Relaxed crystal structures

Na8La2O7 (R-3m), relaxed in r2SCAN:
{"group": "R-3m", "cell": {"a": 3.914, "c": 56.378}, "sites": [["La", "6c", 0, 0, 0.3611], ["Na", "6c", 0, 0, 0.2648], ["Na", "6c", 0, 0, 0.0967], ["Na", "6c", 0, 0, 0.4579], ["Na", "6c", 0, 0, 0.1806], ["O", "6c", 0, 0, 0.3173], ["O", "6c", 0, 0, 0.0547], ["O", "6c", 0, 0, 0.2227], ["O", "3b", 0, 0, 0.5]]}

Na2La2HgO5 (R-3m), relaxed in r2SCAN:
{"group": "R-3m", "cell": {"a": 3.937, "c": 77.147}, "sites": [["La", "6c", 0, 0, 0.3529], ["La", "6c", 0, 0, 0.2734], ["Hg", "6c", 0, 0, 0.1027], ["Na", "6c", 0, 0, 0.4678], ["Na", "6c", 0, 0, 0.1572], ["O", "3a", 0, 0, 0], ["O", "6c", 0, 0, 0.3051], ["O", "6c", 0, 0, 0.3844], ["O", "6c", 0, 0, 0.0773], ["O", "6c", 0, 0, 0.1282], ["O", "3b", 0, 0, 0.5]]}

Na2La4Cd2O9 (R-3m), relaxed in r2SCAN:
{"group": "R-3m", "cell": {"a": 3.918, "c": 60.423}, "sites": [["La", "6c", 0, 0, 0.2427], ["La", "6c", 0, 0, 0.1408], ["Cd", "6c", 0, 0, 0.0436], ["Na", "6c", 0, 0, 0.3229], ["O", "3a", 0, 0, 0], ["O", "6c", 0, 0, 0.2865], ["O", "6c", 0, 0, 0.0812], ["O", "6c", 0, 0, 0.4491], ["O", "6c", 0, 0, 0.1815]]}

Na2Ba2La4O9 (R-3m), relaxed in r2SCAN:
{"group": "R-3m", "cell": {"a": 3.927, "c": 65.489}, "sites": [["La", "6c", 0, 0, 0.3564], ["La", "6c", 0, 0, 0.2626], ["Ba", "6c", 0, 0, 0.4516], ["Na", "6c", 0, 0, 0.1549], ["O", "3a", 0, 0, 0], ["O", "6c", 0, 0, 0.3001], ["O", "6c", 0, 0, 0.3939], ["O", "6c", 0, 0, 0.0944], ["O", "6c", 0, 0, 0.1911]]}
